Relaxed structures: Au

Superlattices of Au and Ag were built with (001) interfaces. Each has n planes of Au and then n of Ag, and n was varied. Each stands free: its atoms and lattice relaxed, so the two kinds of layer share one in-plane lattice. The two pure crystals are given unstrained, in the same structure.

Au (Im-3m), relaxed in SG4 (VASP):
{"group": "Im-3m", "cell": {"a": 3.236}, "sites": [["Au", "2a", 0, 0, 0]]}

Au (Im-3m), relaxed in PBEsol+D3 (GPAW):
{"group": "Im-3m", "cell": {"a": 3.239}, "sites": [["Au", "2a", 0, 0, 0]]}

Au (Im-3m), relaxed in rSCAN (GPAW):
{"group": "Im-3m", "cell": {"a": 3.29}, "sites": [["Au", "2a", 0, 0, 0]]}

Au (Im-3m), relaxed in HSE06 (VASP):
{"group": "Im-3m", "cell": {"a": 3.275}, "sites": [["Au", "2a", 0, 0, 0]]}

Au (Im-3m), relaxed in sX-LDA (VASP):
{"group": "Im-3m", "cell": {"a": 3.268}, "sites": [["Au", "2a", 0, 0, 0]]}

AgAu (Pm-3m), 1 + 1 superlattice, unstable to distortion according to a learned potential, relaxed in r2SCAN (VASP):
{"group": "Pm-3m", "cell": {"a": 3.278}, "sites": [["Ag", "1a", 0, 0, 0], ["Au", "1b", 0.5, 0.5, 0.5]]}

AgAu (Pm-3m), 1 + 1 superlattice, unstable to distortion according to a learned potential, relaxed in PBEsol (VASP):
{"group": "Pm-3m", "cell": {"a": 3.231}, "sites": [["Ag", "1a", 0, 0, 0], ["Au", "1b", 0.5, 0.5, 0.5]]}

AgAu (Pm-3m), 1 + 1 superlattice, unstable to distortion according to a learned potential, relaxed in SG4 (VASP):
{"group": "Pm-3m", "cell": {"a": 3.229}, "sites": [["Ag", "1a", 0, 0, 0], ["Au", "1b", 0.5, 0.5, 0.5]]}

AgAu (Pm-3m), 1 + 1 superlattice, unstable to distortion according to a learned potential, relaxed in PBEsol+D3 (GPAW):
{"group": "Pm-3m", "cell": {"a": 3.214}, "sites": [["Ag", "1a", 0, 0, 0], ["Au", "1b", 0.5, 0.5, 0.5]]}

AgAu (Pm-3m), 1 + 1 superlattice, unstable to distortion according to a learned potential, relaxed in rSCAN (GPAW):
{"group": "Pm-3m", "cell": {"a": 3.28}, "sites": [["Ag", "1a", 0, 0, 0], ["Au", "1b", 0.5, 0.5, 0.5]]}

AgAu (Pm-3m), 1 + 1 superlattice, unstable to distortion according to a learned potential, relaxed in HSE06 (VASP):
{"group": "Pm-3m", "cell": {"a": 3.287}, "sites": [["Ag", "1a", 0, 0, 0], ["Au", "1b", 0.5, 0.5, 0.5]]}

AgAu (Pm-3m), 1 + 1 superlattice, unstable to distortion according to a learned potential, relaxed in sX-LDA (VASP):
{"group": "Pm-3m", "cell": {"a": 3.265}, "sites": [["Ag", "1a", 0, 0, 0], ["Au", "1b", 0.5, 0.5, 0.5]]}

AgAu (Pm-3m), 1 + 1 superlattice, unstable to distortion according to a learned potential, relaxed in LDA (SIESTA):
{"group": "Pm-3m", "cell": {"a": 3.208}, "sites": [["Ag", "1a", 0, 0, 0], ["Au", "1b", 0.5, 0.5, 0.5]]}

AgAu (P4/nmm), 2 + 2 superlattice, unstable to distortion according to a learned potential, relaxed in r2SCAN (VASP) (doubtful: the cells may differ in a second way, such as a distortion that only some of them made, so their differences needn't come from the stated change):
{"group": "P4/nmm", "origin": 2, "cell": {"a": 3.449, "c": 5.925}, "sites": [["Ag", "2c", 0.25, 0.25, 0.3748], ["Au", "2c", 0.25, 0.25, 0.8729]]}

AgAu (P4/nmm), 2 + 2 superlattice, unstable to distortion according to a learned potential, relaxed in PBEsol (VASP) (doubtful: the cells may differ in a second way, such as a distortion that only some of them made, so their differences needn't come from the stated change):
{"group": "P4/nmm", "origin": 2, "cell": {"a": 3.379, "c": 5.926}, "sites": [["Ag", "2c", 0.25, 0.25, 0.3751], ["Au", "2c", 0.25, 0.25, 0.8735]]}

AgAu (P4/nmm), 2 + 2 superlattice, unstable to distortion according to a learned potential, relaxed in SG4 (VASP) (doubtful: the cells may differ in a second way, such as a distortion that only some of them made, so their differences needn't come from the stated change):
{"group": "P4/nmm", "origin": 2, "cell": {"a": 3.37, "c": 5.946}, "sites": [["Ag", "2c", 0.25, 0.25, 0.3748], ["Au", "2c", 0.25, 0.25, 0.8738]]}

AgAu (P4/nmm), 2 + 2 superlattice, unstable to distortion according to a learned potential, relaxed in PBEsol+D3 (GPAW) (doubtful: the cells may differ in a second way, such as a distortion that only some of them made, so their differences needn't come from the stated change):
{"group": "P4/nmm", "origin": 2, "cell": {"a": 3.387, "c": 5.812}, "sites": [["Ag", "2c", 0.25, 0.25, 0.3763], ["Au", "2c", 0.25, 0.25, 0.8716]]}

AgAu (P4/nmm), 2 + 2 superlattice, unstable to distortion according to a learned potential, relaxed in LDA (SIESTA) (doubtful: the cells may differ in a second way, such as a distortion that only some of them made, so their differences needn't come from the stated change):
{"group": "P4/nmm", "origin": 2, "cell": {"a": 3.328, "c": 5.981}, "sites": [["Ag", "2c", 0.25, 0.25, 0.3762], ["Au", "2c", 0.25, 0.25, 0.8724]]}

AgAu (P4/mmm), 3 + 3 superlattice, unstable to distortion according to a learned potential, relaxed in r2SCAN (VASP) (doubtful: the cells may differ in a second way, such as a distortion that only some of them made, so their differences needn't come from the stated change):
{"group": "P4/mmm", "cell": {"a": 3.428, "c": 8.988}, "sites": [["Ag", "1d", 0.5, 0.5, 0.5], ["Ag", "2g", 0, 0, 0.3332], ["Au", "1a", 0, 0, 0], ["Au", "2h", 0.5, 0.5, 0.1683]]}

AgAu (P4/mmm), 3 + 3 superlattice, unstable to distortion according to a learned potential, relaxed in PBEsol (VASP) (doubtful: the cells may differ in a second way, such as a distortion that only some of them made, so their differences needn't come from the stated change):
{"group": "P4/mmm", "cell": {"a": 3.373, "c": 8.928}, "sites": [["Ag", "1d", 0.5, 0.5, 0.5], ["Ag", "2g", 0, 0, 0.3336], ["Au", "1a", 0, 0, 0], ["Au", "2h", 0.5, 0.5, 0.1683]]}

AgAu (P4/mmm), 3 + 3 superlattice, unstable to distortion according to a learned potential, relaxed in SG4 (VASP) (doubtful: the cells may differ in a second way, such as a distortion that only some of them made, so their differences needn't come from the stated change):
{"group": "P4/mmm", "cell": {"a": 3.367, "c": 8.944}, "sites": [["Ag", "1d", 0.5, 0.5, 0.5], ["Ag", "2g", 0, 0, 0.3332], ["Au", "1a", 0, 0, 0], ["Au", "2h", 0.5, 0.5, 0.1679]]}

AgAu (P4/mmm), 3 + 3 superlattice, unstable to distortion according to a learned potential, relaxed in PBEsol+D3 (GPAW) (doubtful: the cells may differ in a second way, such as a distortion that only some of them made, so their differences needn't come from the stated change):
{"group": "P4/mmm", "cell": {"a": 3.382, "c": 8.747}, "sites": [["Ag", "1d", 0.5, 0.5, 0.5], ["Ag", "2g", 0, 0, 0.3354], ["Au", "1a", 0, 0, 0], ["Au", "2h", 0.5, 0.5, 0.1706]]}

AgAu (P4/mmm), 3 + 3 superlattice, unstable to distortion according to a learned potential, relaxed in LDA (SIESTA) (doubtful: the cells may differ in a second way, such as a distortion that only some of them made, so their differences needn't come from the stated change):
{"group": "P4/mmm", "cell": {"a": 3.325, "c": 8.991}, "sites": [["Ag", "1d", 0.5, 0.5, 0.5], ["Ag", "2g", 0, 0, 0.3352], ["Au", "1a", 0, 0, 0], ["Au", "2h", 0.5, 0.5, 0.1696]]}

AgAu (P4/nmm), 4 + 4 superlattice, unstable to distortion according to a learned potential, relaxed in r2SCAN (VASP) (doubtful: the cells may differ in a second way, such as a distortion that only some of them made, so their differences needn't come from the stated change):
{"group": "P4/nmm", "origin": 2, "cell": {"a": 3.422, "c": 12.022}, "sites": [["Ag", "2c", 0.25, 0.25, 0.3124], ["Ag", "2c", 0.25, 0.25, 0.5626], ["Au", "2c", 0.25, 0.25, 0.0627], ["Au", "2c", 0.25, 0.25, 0.8115]]}

AgAu (P4/nmm), 4 + 4 superlattice, unstable to distortion according to a learned potential, relaxed in PBEsol (VASP) (doubtful: the cells may differ in a second way, such as a distortion that only some of them made, so their differences needn't come from the stated change):
{"group": "P4/nmm", "origin": 2, "cell": {"a": 3.371, "c": 11.917}, "sites": [["Ag", "2c", 0.25, 0.25, 0.3129], ["Ag", "2c", 0.25, 0.25, 0.5625], ["Au", "2c", 0.25, 0.25, 0.0629], ["Au", "2c", 0.25, 0.25, 0.8113]]}

AgAu (P4/nmm), 4 + 4 superlattice, unstable to distortion according to a learned potential, relaxed in SG4 (VASP) (doubtful: the cells may differ in a second way, such as a distortion that only some of them made, so their differences needn't come from the stated change):
{"group": "P4/nmm", "origin": 2, "cell": {"a": 3.366, "c": 11.936}, "sites": [["Ag", "2c", 0.25, 0.25, 0.3124], ["Ag", "2c", 0.25, 0.25, 0.5627], ["Au", "2c", 0.25, 0.25, 0.0627], ["Au", "2c", 0.25, 0.25, 0.8118]]}

AgAu (P4/nmm), 4 + 4 superlattice, unstable to distortion according to a learned potential, relaxed in PBEsol+D3 (GPAW) (doubtful: the cells may differ in a second way, such as a distortion that only some of them made, so their differences needn't come from the stated change):
{"group": "P4/nmm", "origin": 2, "cell": {"a": 3.376, "c": 11.705}, "sites": [["Ag", "2c", 0.25, 0.25, 0.3151], ["Ag", "2c", 0.25, 0.25, 0.5617], ["Au", "2c", 0.25, 0.25, 0.0636], ["Au", "2c", 0.25, 0.25, 0.8088]]}

AgAu (P4/nmm), 4 + 4 superlattice, unstable to distortion according to a learned potential, relaxed in LDA (SIESTA) (doubtful: the cells may differ in a second way, such as a distortion that only some of them made, so their differences needn't come from the stated change):
{"group": "P4/nmm", "origin": 2, "cell": {"a": 3.326, "c": 11.989}, "sites": [["Ag", "2c", 0.25, 0.25, 0.3145], ["Ag", "2c", 0.25, 0.25, 0.5619], ["Au", "2c", 0.25, 0.25, 0.0634], ["Au", "2c", 0.25, 0.25, 0.8098]]}

Ag (Im-3m), unstable to distortion according to a learned potential, relaxed in SG4 (VASP):
{"group": "Im-3m", "cell": {"a": 3.226}, "sites": [["Ag", "2a", 0, 0, 0]]}

Ag (Im-3m), unstable to distortion according to a learned potential, relaxed in PBEsol+D3 (GPAW):
{"group": "Im-3m", "cell": {"a": 3.193}, "sites": [["Ag", "2a", 0, 0, 0]]}

Ag (Im-3m), unstable to distortion according to a learned potential, relaxed in rSCAN (GPAW):
{"group": "Im-3m", "cell": {"a": 3.268}, "sites": [["Ag", "2a", 0, 0, 0]]}

Ag (Im-3m), unstable to distortion according to a learned potential, relaxed in HSE06 (VASP):
{"group": "Im-3m", "cell": {"a": 3.299}, "sites": [["Ag", "2a", 0, 0, 0]]}

Ag (Im-3m), unstable to distortion according to a learned potential, relaxed in sX-LDA (VASP):
{"group": "Im-3m", "cell": {"a": 3.268}, "sites": [["Ag", "2a", 0, 0, 0]]}
